Relaxed structures from a DFT study of a free-standing (110) film of 6 cation layers cut from tetragonal (P42/nmc) HfO2; indexed on a 3.6 × 3.6 × 5.2 Å cell, at +3% biaxial strain, bare

They can include metastable forms, forms that only their symmetry keeps from distorting, and reference structures, such as a clean host or a free molecule. Many lattices were held, and may come from another functional. Learned potentials proposed many of the starting structures, and made any amorphous part.

A bulk crystal (HfO2), relaxed in r2SCAN+rVV10 with the lattice of the film's plane held:
{"group": "Ccce", "origin": 2, "cell": {"a": 4.979, "b": 5.193, "c": 5.312}, "sites": [["Hf", "4a", 0, 0.25, 0.25], ["O", "8h", 0.25, 0, 0.439]]}

A film (12 Hf and 24 O atoms), relaxed in r2SCAN+rVV10:
36
Lattice="5.1933 0 0 0 5.3118 0 0 0 29.1" pbc="T T F"
O 4.78 2.556 7.004
O 2.183 5.212 7.005
Hf 0.933 1.191 7.808
Hf 3.53 3.847 7.807
O 4.624 0.069 8.571
O 2.027 2.725 8.572
O 1.589 0.563 9.739
O 4.186 3.218 9.738
Hf 2.67 2.072 10.532
Hf 0.074 4.727 10.532
O 4.168 0.908 11.349
O 1.572 3.565 11.349
O 1.859 1.268 12.383
O 4.455 3.923 12.382
Hf 3.369 0.111 13.21
Hf 0.772 2.767 13.21
O 4.456 1.609 14.044
O 1.859 4.266 14.044
O 1.56 1.955 15.056
O 4.157 4.61 15.055
Hf 0.096 0.831 15.891
Hf 2.693 3.487 15.891
O 3.833 1.96 16.723
O 1.236 4.616 16.724
O 0.925 1.631 17.745
O 3.521 4.287 17.745
Hf 2.07 0.116 18.568
Hf 4.667 2.772 18.568
O 3.196 1.649 19.366
O 0.599 4.306 19.366
O 0.155 2.133 20.526
O 2.752 4.789 20.526
Hf 3.848 1.007 21.293
Hf 1.251 3.663 21.292
O 2.599 2.3 22.096
O 0.002 4.955 22.096

A film (12 Hf and 24 O atoms), relaxed in r2SCAN+rVV10:
36
Lattice="5.1933 0 0 0 5.3118 0 0 0 29.1" pbc="T T F"
O 1.487 2.506 7.004
O 4.084 5.162 7.004
Hf 2.736 1.215 7.809
Hf 0.14 3.871 7.809
O 4.237 2.338 8.574
O 1.64 4.994 8.574
O 2.073 1.849 9.736
O 4.669 4.505 9.736
Hf 0.99 0.341 10.531
Hf 3.587 2.997 10.531
O 4.686 1.506 11.351
O 2.089 4.162 11.351
O 1.788 1.161 12.379
O 4.385 3.817 12.379
Hf 0.328 2.287 13.209
Hf 2.924 4.943 13.209
O 4.056 1.163 14.046
O 1.459 3.819 14.046
O 1.146 1.495 15.055
O 3.742 4.151 15.055
Hf 4.874 0.371 15.891
Hf 2.277 3.027 15.891
O 3.414 1.497 16.721
O 0.817 4.153 16.721
O 0.517 1.153 17.749
O 3.114 3.809 17.749
Hf 4.213 2.318 18.569
Hf 1.616 4.974 18.569
O 3.131 0.809 19.364
O 0.534 3.465 19.364
O 0.967 0.32 20.526
O 3.563 2.976 20.526
Hf 2.468 1.443 21.291
Hf 5.064 4.099 21.291
O 3.717 0.152 22.096
O 1.12 2.808 22.096

A film (12 Hf and 24 O atoms), relaxed in r2SCAN+rVV10 with its symmetry held:
36
Lattice="5.1933 0 0 0 5.3118 0 0 0 28.4" pbc="T T F"
O 1.309 1.355 6.991
O 3.884 3.957 6.991
Hf 2.597 0 7.789
Hf 0 2.656 7.986
O 3.878 1.188 8.809
O 1.315 4.124 8.809
O 1.163 1.54 9.498
O 4.03 3.772 9.498
Hf 2.597 2.656 10.399
Hf 0 0 10.46
O 3.922 1.593 11.524
O 1.271 3.719 11.524
O 1.224 0.97 11.877
O 3.969 4.342 11.877
Hf 0 2.656 12.884
Hf 2.597 0 13.01
O 3.895 1.036 14.2
O 1.298 1.735 14.2
O 3.895 3.576 14.2
O 1.298 4.276 14.2
Hf 0 0 15.39
Hf 2.597 2.656 15.516
O 1.372 0.97 16.523
O 3.821 4.342 16.523
O 3.868 1.593 16.876
O 1.325 3.719 16.876
Hf 2.597 0 17.94
Hf 0 2.656 18.001
O 1.434 1.54 18.902
O 3.76 3.772 18.902
O 3.912 1.188 19.591
O 1.282 4.124 19.591
Hf 2.597 2.656 20.414
Hf 0 0 20.611
O 1.287 1.355 21.409
O 3.906 3.957 21.409

A film (12 Hf and 24 O atoms), relaxed in r2SCAN+rVV10:
36
Lattice="5.1933 0 0 0 5.3118 0 0 0 28.9" pbc="T T F"
O 0.891 0.965 7.016
O 3.631 3.621 7.306
Hf 2.149 4.996 7.88
Hf 4.86 2.236 8.15
O 3.429 0.882 8.811
O 1.237 3.468 8.899
O 0.871 0.792 9.541
O 4.039 3.141 9.953
Hf 2.526 1.805 10.549
Hf 0.345 4.425 10.616
O 2.097 5.293 11.524
O 1.129 2.784 11.602
O 3.695 1.788 12.271
O 4.607 4.52 12.396
Hf 3.006 0.048 13.335
Hf 5.178 2.694 13.337
O 1.467 1.413 14.155
O 1.556 4.049 14.193
O 4.153 1.266 14.708
O 4.064 3.902 14.746
Hf 2.582 2.622 15.564
Hf 0.41 5.268 15.566
O 2.011 0.794 16.506
O 1.096 3.526 16.628
O 3.725 2.533 17.299
O 4.695 0.024 17.378
Hf 2.941 0.891 18.286
Hf 5.123 3.511 18.353
O 1.443 2.175 18.949
O 3.466 4.523 19.359
O 3.835 1.849 20.001
O 0.833 4.436 20.089
Hf 2.266 3.084 20.75
Hf 4.749 0.324 21.021
O 1.036 1.698 21.597
O 3.49 4.354 21.884
